Relaxed crystal structures

KZn2Po2 (I4/mmm), relaxed in r2SCAN:
{"group": "I4/mmm", "cell": {"a": 5.286, "c": 10.606}, "sites": [["K", "2a", 0, 0, 0], ["Zn", "4e", 0, 0, 0.3869], ["Po", "4d", 0, 0.5, 0.25]]}

KZn2Po2 (C2/m), relaxed in r2SCAN:
{"group": "C2/m", "cell": {"a": 18.867, "b": 4.428, "c": 8.982, "beta": 112.44}, "sites": [["K", "4i", 0.8729, 0, 0.4828], ["Zn", "4i", 0.9632, 0, 0.0792], ["Zn", "4i", 0.3186, 0, 0.0259], ["Po", "4i", 0.4582, 0, 0.2689], ["Po", "4i", 0.79, 0, 0.8227]]}

K2Zn3Po4 (P42/mcm), no spin, relaxed in r2SCAN:
{"group": "P4_2/mcm", "cell": {"a": 6.322, "c": 15.184}, "sites": [["K", "4i", 0.262, 0.262, 0], ["Zn", "2d", 0.5, 0.5, 0.25], ["Zn", "4e", 0, 0.5, 0.25], ["Po", "8o", 0.2488, 0.2488, 0.3584]]}

K2Zn3Po4 (P-4m2), no spin, relaxed in r2SCAN:
{"group": "P-4m2", "cell": {"a": 4.671, "c": 13.957}, "sites": [["Zn", "1a", 0, 0, 0], ["Zn", "2f", 0.5, 0.5, 0.2141], ["Po", "2g", 0, 0.5, 0.1069], ["Po", "2g", 0, 0.5, 0.673], ["K", "2g", 0, 0.5, 0.4033]]}

KZn2Po2 (P1), relaxed in r2SCAN:
{"group": "P1", "cell": {"a": 6.44, "b": 6.356, "c": 62.805, "alpha": 89.89, "beta": 90.23, "gamma": 90.64}, "sites": [["Zn", "1a", 0, 0.25, 0.017], ["Zn", "1a", 0.1205, 0.8744, 0.024], ["Zn", "1a", 0.3049, 0.5434, 0.0146], ["Zn", "1a", 0.5128, -0.1148, 0.0215], ["Zn", "1a", 0.6799, 0.4348, 0.0244], ["Zn", "1a", 0.8237, 0.941, -0.0035], ["Zn", "1a", 0.5309, 0.1813, 0.9926], ["Zn", "1a", 0.9631, 0.5791, 0.9951], ["Zn", "1a", 0.2381, 0.3707, 0.9777], ["Zn", "1a", 0.1947, -0.0118, 0.9826], ["Zn", "1a", 0.5928, 0.6178, 0.9879], ["Po", "1a", 0.327, 0.2388, 0.0478], ["Po", "1a", 0.8079, 0.7629, 0.0523], ["Po", "1a", 0.8447, 0.2272, 0.9597], ["Po", "1a", 0.3547, 0.7114, 0.9528], ["K", "1a", 0.3216, 0.7387, 0.0838], ["K", "1a", 0.8182, 0.2569, 0.0837], ["K", "1a", 0.3406, 0.2518, 0.2035], ["K", "1a", 0.8169, 0.7312, 0.2033], ["K", "1a", 0.3491, 0.726, 0.3232], ["K", "1a", 0.8218, 0.2506, 0.3231], ["K", "1a", 0.3509, 0.2437, 0.443], ["K", "1a", 0.8277, 0.7234, 0.4431], ["K", "1a", 0.3554, 0.7179, 0.5629], ["K", "1a", 0.8281, 0.2426, 0.5629], ["K", "1a", 0.3586, 0.2389, 0.6828], ["K", "1a", 0.8354, 0.7185, 0.6827], ["K", "1a", 0.3709, 0.7122, 0.8028], ["K", "1a", 0.8431, 0.2373, 0.8023], ["K", "1a", 0.3656, 0.2185, 0.9209], ["K", "1a", 0.8536, 0.7166, 0.9234], ["Zn", "1a", 0.5746, 0.4917, 0.1432], ["Zn", "1a", 0.0739, 0.4929, 0.1428], ["Zn", "1a", 0.5737, -0.0065, 0.1429], ["Zn", "1a", 0.5823, 0.4908, 0.263], ["Zn", "1a", 0.0824, 0.4903, 0.263], ["Zn", "1a", 0.5826, -0.0098, 0.263], ["Zn", "1a", 0.5885, 0.4861, 0.383], ["Zn", "1a", 0.0879, 0.486, 0.3829], ["Zn", "1a", 0.5879, -0.014, 0.3829], ["Zn", "1a", 0.5901, 0.4811, 0.503], ["Zn", "1a", 0.0904, 0.4815, 0.5031], ["Zn", "1a", 0.5904, -0.0185, 0.5031], ["Zn", "1a", 0.5936, 0.4793, 0.623], ["Zn", "1a", 0.0937, 0.4795, 0.623], ["Zn", "1a", 0.5937, -0.0205, 0.623], ["Zn", "1a", 0.6008, 0.4784, 0.743], ["Zn", "1a", 0.1014, 0.4773, 0.7431], ["Zn", "1a", 0.6012, -0.0228, 0.7431], ["Zn", "1a", 0.6144, 0.4707, 0.8628], ["Zn", "1a", 0.1111, 0.47, 0.863], ["Zn", "1a", 0.6139, -0.0291, 0.8631], ["Po", "1a", 0.3238, 0.2436, 0.1167], ["Po", "1a", 0.8221, 0.7433, 0.1172], ["Po", "1a", 0.326, 0.741, 0.1688], ["Po", "1a", 0.8255, 0.2421, 0.1689], ["Po", "1a", 0.3323, 0.7399, 0.237], ["Po", "1a", 0.83, 0.2424, 0.237], ["Po", "1a", 0.3325, 0.2389, 0.2888], ["Po", "1a", 0.8345, 0.7409, 0.2888], ["Po", "1a", 0.3362, 0.2357, 0.3571], ["Po", "1a", 0.8383, 0.7378, 0.3571], ["Po", "1a", 0.3404, 0.734, 0.4089], ["Po", "1a", 0.8379, 0.2366, 0.4089], ["Po", "1a", 0.3406, 0.7306, 0.477], ["Po", "1a", 0.8382, 0.2332, 0.477], ["Po", "1a", 0.34, 0.2297, 0.5288], ["Po", "1a", 0.8421, 0.7317, 0.5288], ["Po", "1a", 0.3416, 0.2288, 0.5972], ["Po", "1a", 0.8436, 0.7308, 0.5972], ["Po", "1a", 0.3459, 0.7277, 0.649], ["Po", "1a", 0.8436, 0.2302, 0.649], ["Po", "1a", 0.3508, 0.7272, 0.7171], ["Po", "1a", 0.8484, 0.2298, 0.7172], ["Po", "1a", 0.3515, 0.2261, 0.7689], ["Po", "1a", 0.8537, 0.7283, 0.7689], ["Po", "1a", 0.361, 0.2199, 0.8374], ["Po", "1a", 0.8638, 0.7234, 0.8372], ["Po", "1a", 0.3657, 0.717, 0.8888], ["Po", "1a", 0.8614, 0.2226, 0.8895]]}

KZn2Po2 (C2/m), relaxed in r2SCAN:
{"group": "C2/m", "cell": {"a": 18.78, "b": 4.41, "c": 10.244, "beta": 120.51}, "sites": [["K", "4i", 0.8754, 0, 0.3981], ["Zn", "4i", -0.0116, 0, 0.1021], ["Zn", "4i", 0.3266, 0, 0.0474], ["Po", "4i", 0.4914, 0, 0.2742], ["Po", "4i", 0.2105, 0, 0.1433]]}

NaZn2Po2 (C2/m), no spin, relaxed in r2SCAN:
{"group": "C2/m", "cell": {"a": 18.932, "b": 4.302, "c": 10.203, "beta": 126.33}, "sites": [["Na", "4i", 0.8846, 0, 0.3762], ["Zn", "4i", -0.0066, 0, 0.1072], ["Zn", "4i", 0.327, 0, 0.0501], ["Po", "4i", 0.5051, 0, 0.2952], ["Po", "4i", 0.2213, 0, 0.1601]]}

K2Zn3Po4 (Ibam), no spin, relaxed in r2SCAN:
{"group": "Ibam", "cell": {"a": 6.433, "b": 12.658, "c": 15.159}, "sites": [["K", "8j", 0.7355, 0.1275, 0], ["Zn", "4a", 0, 0, 0.25], ["Zn", "8g", 0, 0.2663, 0.25], ["Po", "16k", 0.2327, 0.1279, 0.1413]]}

KZn2Po2 (P-1), relaxed in r2SCAN:
{"group": "P-1", "cell": {"a": 6.556, "b": 12.543, "c": 31.959, "alpha": 94.29, "beta": 90.28, "gamma": 89.47}, "sites": [["Zn", "2i", 0.2347, -0.0013, -0.0006], ["Zn", "2i", 0.4927, 0.1343, -0.0169], ["Zn", "2i", 0.7918, 0.1965, 1.0272], ["Zn", "2i", 0.1812, 0.194, 0.0242], ["Zn", "2i", 0.6385, 0.3565, 0.9634], ["Zn", "2i", 0.9819, 0.3633, 0.0105], ["Zn", "2i", 0.4146, 0.5305, 0.9694], ["Po", "2i", 0.9422, 0.5454, 0.0659], ["Po", "2i", 0.4755, 0.7912, 0.0949], ["Po", "2i", 0.4739, 0.3025, 0.0758], ["Po", "2i", 0.0002, 0.0434, 0.0766], ["K", "2i", 0.4795, 0.5577, 0.152], ["K", "2i", -0.0182, 0.8051, 0.1435], ["K", "2i", 0.9808, 0.3095, 0.1402], ["K", "2i", 0.4959, 0.0606, 0.1423], ["Po", "2i", 0.9749, 0.5665, 0.2103], ["Po", "2i", 0.5114, 0.8285, 0.2143], ["Po", "2i", 0.4777, 0.3205, 0.21], ["Po", "2i", 0.0094, 0.0663, 0.2108], ["Zn", "2i", 0.7478, 0.7066, 0.2635], ["Zn", "2i", 0.2447, 0.2034, 0.2616], ["Zn", "2i", 0.7458, -0.0252, 0.2638], ["Zn", "2i", 0.7449, 0.4355, 0.2614], ["Zn", "2i", 0.2405, 0.9414, 0.2646], ["Zn", "2i", 0.2457, 0.4699, 0.2616], ["Po", "2i", 0.9793, 0.8433, 0.3157], ["Po", "2i", 0.5143, 0.584, 0.313], ["Po", "2i", 0.4778, 0.0903, 0.3151], ["Po", "2i", 0.0156, 0.3433, 0.313], ["K", "2i", 0.4841, 0.8536, 0.3804], ["K", "2i", 0.0115, 0.6012, 0.381], ["K", "2i", 0.9834, 0.1012, 0.3822], ["K", "2i", 0.5124, 0.355, 0.3819], ["Po", "2i", 0.9824, 0.8675, 0.4491], ["Po", "2i", 0.5156, 0.6132, 0.449], ["Po", "2i", 0.4795, 0.1103, 0.4481], ["Po", "2i", 0.0186, 0.3701, 0.4481], ["Zn", "2i", 0.25, 0.2496, 0.4996], ["Zn", "2i", 0.7499, 0.0175, 0.4999], ["Zn", "2i", 0.7496, 0.4824, 0.4999]]}

K2Zn7Po4 (P2/m), no spin, relaxed in r2SCAN:
{"group": "P2/m", "cell": {"a": 6.934, "b": 8.637, "c": 12.126, "beta": 93.47}, "sites": [["Zn", "1a", 0, 0, 0], ["Zn", "1g", 0.5, 0, 0.5], ["Zn", "2m", 0.3499, 0, 0.0671], ["Zn", "2m", 0.6892, 0, 0.1444], ["Zn", "2m", 0.0694, 0, 0.2087], ["Zn", "2m", 0.4313, 0, 0.2803], ["Zn", "2m", 0.7814, 0, 0.3534], ["Zn", "2m", 0.1259, 0, 0.4336], ["Po", "4o", 0.1712, 0.2966, 0.8653], ["Po", "4o", 0.2874, 0.2771, 0.3711], ["K", "2n", 0.3095, 0.5, 0.1211], ["K", "2n", 0.7724, 0.5, 0.3838]]}

KZn2Po2 (P2/c), relaxed in r2SCAN:
{"group": "P2/c", "cell": {"a": 8.145, "b": 53.409, "c": 6.379, "beta": 68.7}, "sites": [["Zn", "2e", 0, 0.0261, 0.75], ["Zn", "4g", 0.1298, 0.0156, 0.3242], ["Zn", "4g", 0.3694, 0.0019, 0.9405], ["Zn", "2e", 0, 0.0814, 0.25], ["Zn", "2e", 0, 0.1394, 0.75], ["Zn", "2e", 0, 0.1468, 0.25], ["Zn", "2e", 0, 0.2029, 0.75], ["Zn", "2e", 0, 0.2591, 0.25], ["Zn", "2e", 0, 0.265, 0.75], ["Zn", "2e", 0, 0.3213, 0.25], ["Zn", "2e", 0, 0.3772, 0.75], ["Zn", "2e", 0, 0.3849, 0.25], ["Zn", "2e", 0, 0.4407, 0.75], ["Zn", "2e", 0, 0.4971, 0.25], ["Po", "4g", 0.2241, 0.053, 0.9033], ["Po", "4g", 0.2129, 0.1135, 0.3821], ["Po", "4g", 0.2175, 0.1723, 0.8806], ["Po", "4g", 0.2174, 0.2328, 0.4107], ["Po", "4g", 0.2172, 0.2913, 0.911], ["Po", "4g", 0.2176, 0.3519, 0.3805], ["Po", "4g", 0.2177, 0.4101, 0.8805], ["Po", "4g", 0.2172, 0.4708, 0.411], ["K", "2f", 0.5, 0.0573, 0.25], ["K", "2f", 0.5, 0.1145, 0.75], ["K", "2f", 0.5, 0.1718, 0.25], ["K", "2f", 0.5, 0.2331, 0.75], ["K", "2f", 0.5, 0.291, 0.25], ["K", "2f", 0.5, 0.3519, 0.75], ["K", "2f", 0.5, 0.4102, 0.25], ["K", "2f", 0.5, 0.4711, 0.75]]}

KZn2Po2 (P-1), relaxed in r2SCAN:
{"group": "P-1", "cell": {"a": 5.907, "b": 9.149, "c": 8.443, "alpha": 64.2, "beta": 71.9, "gamma": 54.07}, "sites": [["K", "2i", 0.0657, 0.2339, 0.4439], ["Zn", "2i", 0.2202, 1.0309, -0.0083], ["Zn", "2i", 0.244, 0.4422, -0.0361], ["Po", "2i", 0.7059, 0.2123, 0.1717], ["Po", "2i", 0.4367, 0.2356, 0.7258]]}

K2Zn7Po4 (P-1), no spin, relaxed in r2SCAN:
{"group": "P-1", "cell": {"a": 6.815, "b": 12.629, "c": 10.538, "alpha": 65.89, "beta": 68.52, "gamma": 86.71}, "sites": [["Zn", "2i", 0.239, 0.0035, -0.0093], ["Zn", "2i", 0.5197, 0.1499, -0.0577], ["Zn", "2i", 0.7432, 0.1677, 0.0805], ["Zn", "2i", 0.1337, 0.1698, 0.0703], ["Zn", "2i", 0.6802, 0.3949, -0.1249], ["Zn", "2i", 0.9529, 0.3585, 0.014], ["Zn", "2i", 0.4765, 0.5715, -0.1112], ["Po", "2i", 0.8019, 0.4451, 0.2323], ["Po", "2i", 0.2933, 0.6691, 0.3388], ["Po", "2i", 0.3242, 0.2066, 0.2503], ["Po", "2i", 0.8609, -0.0461, 0.2695], ["K", "2i", 0.2579, 0.3616, 0.5622], ["K", "2i", 0.7436, 0.1182, 0.5078]]}

KZn2Po2 (P21/c), relaxed in r2SCAN:
{"group": "P2_1/c", "cell": {"a": 9.361, "b": 14.655, "c": 18.452, "beta": 89.84}, "sites": [["K", "4e", 0.1011, 0.1631, 0.4262], ["K", "4e", 0.121, 0.6772, 0.8], ["K", "4e", 0.3574, 0.6652, 0.0797], ["K", "4e", 0.3643, 0.1838, 0.7116], ["Zn", "4e", 0.1281, 0.1049, 0.0811], ["Zn", "4e", 0.1307, 0.5696, 0.5871], ["Zn", "4e", 0.1362, 0.5254, 0.247], ["Zn", "4e", 0.2129, 0.0082, 0.9747], ["Zn", "4e", 0.3759, 0.0779, 0.5433], ["Zn", "4e", 0.376, 0.0352, 0.2567], ["Zn", "4e", 0.3902, 0.6114, 0.42], ["Zn", "4e", 0.4704, 0.0565, 0.9507], ["Po", "4e", 0.1194, 0.1269, 0.231], ["Po", "4e", 0.1237, 0.0347, 0.6051], ["Po", "4e", 0.1275, 0.1049, 0.8534], ["Po", "4e", 0.1283, 0.6901, 0.4663], ["Po", "4e", 0.3736, 0.6135, 0.663], ["Po", "4e", 0.3672, 0.5208, 0.9053], ["Po", "4e", 0.3737, 0.2171, 0.0318], ["Po", "4e", 0.3782, 0.631, 0.2735]]}
